Relaxed structures: Fm-3m Ag(100) on P-4m2 InGaAs2(001) [zincblende (100)]

4 cells of Ag(100) on 2 of InGaAs2(001), with [01-1] along [110]; the film is strained by +1.1% and +1.1% in the plane and −1.6% along its normal. The learned potential PET-MAD placed the film on the substrate, for up to three pairs of terminations. DFT then relaxed up to 6 Å on each side of the interface, with the rest of the substrate held and the rest of the film rigid, and the same atoms of each slab alone.

The interface (Ag24As16Ga8In8), relaxed in r2SCAN+rVV10:
56
Lattice="4.1287 4.1287 0 -4.1287 4.1287 0 0 0 48" pbc="T T F"
In 0 0.005 7.192
As 0.001 2.473 7.442
As 0.002 5.793 7.444
Ga -2.065 2.064 8.893
Ga 2.063 2.063 8.893
As -2.076 4.127 10.291
As 2.077 4.128 10.289
In 0 0 11.887
In 0 4.129 11.887
As 0 2.064 13.489
As 0 6.193 13.489
Ga -2.064 2.064 14.852
Ga 2.064 2.064 14.852
As -2.064 4.129 16.215
As 2.064 4.129 16.215
In 0 0 17.816
In 0 4.129 17.816
As 0 2.064 19.418
As 0 6.193 19.418
Ga -2.064 2.064 20.781
Ga 2.064 2.064 20.781
As -2.064 4.129 22.144
As 2.064 4.129 22.144
In 0 0 23.746
In 0 4.129 23.746
As -0.002 2.083 25.344
As -0.002 6.175 25.342
Ga 2.064 2.066 26.721
Ga 2.06 6.195 26.721
As -2.492 4.132 28.1
As 2.486 4.131 28.1
In -0.003 4.105 28.856
Ag -0.001 1.988 30.816
Ag -2.101 4.101 30.78
Ag 2.095 4.103 30.78
Ag -0.004 6.218 30.826
Ag -0.003 4.101 32.774
Ag -2.068 6.167 32.807
Ag 2.063 6.167 32.807
Ag -0.002 8.232 32.831
Ag -0.002 2.043 34.829
Ag -2.059 4.102 34.797
Ag 2.055 4.102 34.797
Ag -0.002 6.162 34.828
Ag -0.002 4.102 36.817
Ag -2.066 6.167 36.817
Ag 2.063 6.167 36.817
Ag -0.002 8.231 36.817
Ag -0.006 2.036 38.836
Ag -2.07 4.101 38.836
Ag 2.059 4.101 38.836
Ag -0.006 6.165 38.836
Ag -0.006 4.102 40.808
Ag -2.071 6.167 40.808
Ag 2.058 6.167 40.808
Ag -0.006 8.231 40.808

The strained slab of Fm-3m Ag(100) alone (Ag24), relaxed in r2SCAN+rVV10:
24
Lattice="4.1287 4.1287 0 -4.1287 4.1287 0 0 0 23.04" pbc="T T F"
Ag -0.004 2.039 6.524
Ag -2.068 4.103 6.524
Ag 2.061 4.103 6.524
Ag -0.004 6.167 6.524
Ag -0.003 4.102 8.496
Ag -2.068 6.166 8.496
Ag 2.061 6.166 8.496
Ag -0.003 8.23 8.496
Ag -0.002 2.037 10.515
Ag -2.066 4.101 10.515
Ag 2.063 4.101 10.515
Ag -0.001 6.165 10.515
Ag 0 4.101 12.525
Ag -2.064 6.166 12.525
Ag 2.065 6.166 12.525
Ag 0 8.23 12.525
Ag -0.004 2.035 14.544
Ag -2.068 4.099 14.544
Ag 2.061 4.099 14.544
Ag -0.004 6.164 14.544
Ag -0.004 4.101 16.516
Ag -2.069 6.165 16.516
Ag 2.06 6.165 16.516
Ag -0.004 8.23 16.516

The interface (Ag24As16Ga8In8), relaxed in r2SCAN+rVV10:
56
Lattice="4.1287 4.1287 0 -4.1287 4.1287 0 0 0 48" pbc="T T F"
Ga -2.064 6.188 7.133
As -2.066 3.893 7.165
As 2.061 4.356 7.164
In -0.003 4.122 8.855
In -0.003 8.253 8.852
As -0.003 2.058 10.473
As 0.005 6.189 10.474
Ga -2.064 2.064 11.827
Ga 2.064 2.064 11.827
As -2.064 4.129 13.189
As 2.064 4.129 13.189
In 0 0 14.791
In 0 4.129 14.791
As 0 2.064 16.393
As 0 6.193 16.393
Ga -2.064 2.064 17.756
Ga 2.064 2.064 17.756
As -2.064 4.129 19.119
As 2.064 4.129 19.119
In 0 0 20.72
In 0 4.129 20.72
As 0 2.064 22.322
As 0 6.193 22.322
Ga -2.064 2.064 23.685
Ga 2.064 2.064 23.685
As -2.059 4.124 25.041
As 2.068 4.134 25.041
In -4.124 4.124 26.643
In 0.005 4.135 26.644
As 0.241 2.065 28.252
As -0.226 6.195 28.266
Ga -2.049 2.065 29.031
Ag 2.134 4.091 30.843
Ag -1.996 4.163 30.844
Ag 0.068 2.063 30.877
Ag 0.069 6.191 30.893
Ag -1.992 2.062 32.858
Ag -4.056 4.129 32.871
Ag 0.073 4.124 32.871
Ag -1.995 6.191 32.878
Ag 0.071 2.062 34.862
Ag -1.99 4.125 34.893
Ag 2.139 4.128 34.893
Ag 0.077 6.191 34.86
Ag -1.99 2.062 36.882
Ag -4.054 4.127 36.882
Ag 0.075 4.127 36.882
Ag -1.99 6.191 36.882
Ag 0.071 2.06 38.901
Ag -1.994 4.125 38.901
Ag 2.135 4.125 38.901
Ag 0.071 6.189 38.901
Ag -1.994 2.062 40.873
Ag -4.059 4.126 40.873
Ag 0.07 4.126 40.873
Ag -1.994 6.191 40.873
